Relaxed point defects in In2Te5 (Cc)

Each is one defect in a periodic cell, named by the atoms that it adds and removes. Nearby atoms may have rearranged, and its site needn't be the most stable one. Unless it was free, the lattice is the bulk crystal's, which may come from another functional.

One interstitial Al atom (AlIn16Te40, charge +3), relaxed in HSE06:
57
Lattice="-6.4995 8.3084 0.0331 -10.8324 -8.3084 0.0552 -4.541 0 13.6607" pbc="T T T"
In -4.206 0.118 0.03
In -17.061 -0.139 0.167
Te -6.562 3.264 0.988
Te -8.309 -5.064 1.257
Te -10.666 3.304 1.266
Te -12.439 -5.234 1.403
In -14.127 -2.829 1.45
In -10.578 -1.844 2.228
In -6.364 -1.799 2.314
In -8.574 6.485 2.46
Te -13.035 -0.495 2.637
Te -8.545 -0.038 2.822
Te -4.228 -0.063 2.921
Te -17.068 -0.265 3.052
Te -4.635 3.791 3.177
Te -12.972 3.926 3.292
Te -8.78 3.862 3.253
Te -10.725 -4.348 3.4
Al -15.916 -2.243 4.425
Te -13.656 -2.455 5.844
Te -8.853 -2.666 6.017
Te -7.053 5.79 6.027
Te -11.115 5.644 6.071
Te -13.269 -6.5 6.297
Te -11.035 1.713 6.272
Te -6.7 1.727 6.277
Te -15.432 1.82 6.318
In -8.85 -0.014 6.807
In -4.517 -0.012 6.795
In -13.265 0.097 6.81
In -17.599 0.104 6.868
Te -13.072 5.113 8
Te -10.769 -3.222 8.066
Te -15.389 -3.2 8.189
Te -8.953 4.967 8.446
In -11.008 1.807 9.149
In -6.655 1.835 9.139
In -13.186 -6.379 9.163
In -15.339 1.893 9.187
Te -13.201 0.106 9.673
Te -8.828 0.111 9.68
Te -4.474 0.138 9.694
Te -17.522 0.181 9.729
Te -13.371 -3.786 10.046
Te -9.009 -3.823 10.09
Te -17.602 -3.913 10.23
Te -11.142 4.399 10.154
Te -19.538 -1.691 12.715
Te -17.674 2.721 12.796
Te -13.358 2.703 12.775
Te -9.038 2.704 12.8
Te -15.383 -5.8 12.894
Te -15.215 -1.72 13.026
Te -10.897 -1.653 13.113
Te -6.593 -1.665 13.223
In -17.366 0.075 13.478
In -13.068 0.07 13.59

One interstitial Al atom (AlIn16Te40, charge +2, atomic moments summing to 0.5 μB), relaxed in HSE06:
57
Lattice="-6.4995 8.3084 0.0331 -10.8324 -8.3084 0.0552 -4.541 0 13.6607" pbc="T T T"
Te -6.502 3.229 1.071
Te -12.716 -5.083 1.206
Te -8.468 -5.032 1.172
Te -10.696 3.294 1.23
In -15.132 -1.866 2.338
In -10.809 -1.855 2.301
In -6.467 -1.835 2.268
In -8.652 6.458 2.287
Te -8.651 -0.113 2.85
Te -4.315 -0.099 2.824
Te -17.306 -0.137 2.9
Te -12.986 -0.119 2.853
Te -10.873 -4.445 3.22
Te -4.401 3.825 3.153
Te -13.071 3.886 3.226
Te -8.782 3.875 3.219
Te -6.803 5.637 5.863
Al -15.366 -4.259 5.961
Te -13.108 -2.714 5.972
Te -8.891 -2.741 5.99
Te -10.981 5.561 5.999
Te -11.054 1.614 6.245
Te -6.607 1.724 6.227
Te -13.289 -6.506 6.254
Te -15.272 1.709 6.273
In -8.844 -0.075 6.724
In -4.487 -0.1 6.733
In -17.466 0.009 6.753
In -13.21 -0.12 6.854
Te -8.754 5.005 7.989
Te -10.688 -3.295 8.074
Te -12.948 5.016 8.072
Te -15.236 -3.202 8.587
In -13.131 -6.507 9.126
In -15.248 1.844 9.143
In -10.942 1.804 9.107
In -6.608 1.776 9.106
Te -4.443 0.045 9.612
Te -8.766 0.07 9.62
Te -17.444 0.114 9.656
Te -13.105 0.089 9.724
Te -17.538 -3.934 10.144
Te -8.769 -3.89 10.076
Te -10.983 4.394 10.051
Te -13.189 -4.022 10.3
Te -9.068 2.69 12.746
Te -15.475 -5.661 12.796
Te -17.656 2.71 12.777
Te -13.277 2.711 12.83
Te -19.69 -1.701 13.128
Te -15.381 -1.651 13.09
Te -11.032 -1.662 13.07
Te -6.717 -1.669 13.053
In -15.348 -8.272 13.645
In -17.549 0.089 13.638
In -13.196 0.061 13.63
In -8.86 0.093 13.599

One interstitial Al atom (AlIn16Te40, charge +1), relaxed in HSE06:
57
Lattice="-6.4995 8.3084 0.0331 -10.8324 -8.3084 0.0552 -4.541 0 13.6607" pbc="T T T"
Al -13.013 -5.342 0.325
Te -10.783 3.147 0.964
Te -8.346 -5.156 1.065
Te -6.741 3.252 1.208
In -10.703 -1.986 2.332
In -6.464 -1.892 2.282
In -8.662 6.44 2.338
In -15.204 -1.946 2.396
Te -12.974 -4.926 2.824
Te -8.624 -0.13 2.806
Te -12.943 -0.33 2.895
Te -17.339 -0.118 2.929
Te -4.334 -0.138 2.855
Te -12.961 3.785 3.124
Te -8.874 3.789 3.099
Te -10.199 -4.51 3.293
Te -5.038 3.878 3.352
Te -13.256 -2.702 5.961
Te -8.818 -2.612 6.011
Te -11.074 5.603 5.98
Te -6.803 5.629 5.982
Te -13.143 -6.647 6.281
Te -15.286 1.644 6.291
Te -10.973 1.664 6.262
Te -6.634 1.702 6.266
In -4.475 -0.081 6.741
In -17.457 -0.074 6.844
In -13.117 -0.099 6.806
In -8.775 -0.022 6.86
Te -15.113 -3.268 8.048
Te -10.763 -3.259 8.006
Te -12.984 5.053 8.059
Te -8.656 5.063 8.08
In -13.097 -6.486 9.139
In -10.942 1.871 9.124
In -6.57 1.872 9.14
In -15.243 1.836 9.16
Te -4.436 0.07 9.6
Te -17.421 0.093 9.703
Te -13.081 0.08 9.67
Te -8.762 0.159 9.715
Te -13.193 -3.893 10.044
Te -8.891 -3.877 10.035
Te -17.535 -3.85 10.112
Te -11.072 4.424 10.103
Te -13.369 2.523 12.642
Te -15.415 -5.752 12.663
Te -17.509 2.46 12.661
Te -9.001 2.63 12.786
Te -15.363 -1.873 13.126
Te -11.014 -1.746 13.056
Te -6.707 -1.725 13.083
Te -19.733 -1.769 13.177
In -13.218 -0.051 13.588
In -8.878 -0.016 13.633
In -17.491 -0.091 13.67
In -11.032 8.303 13.679
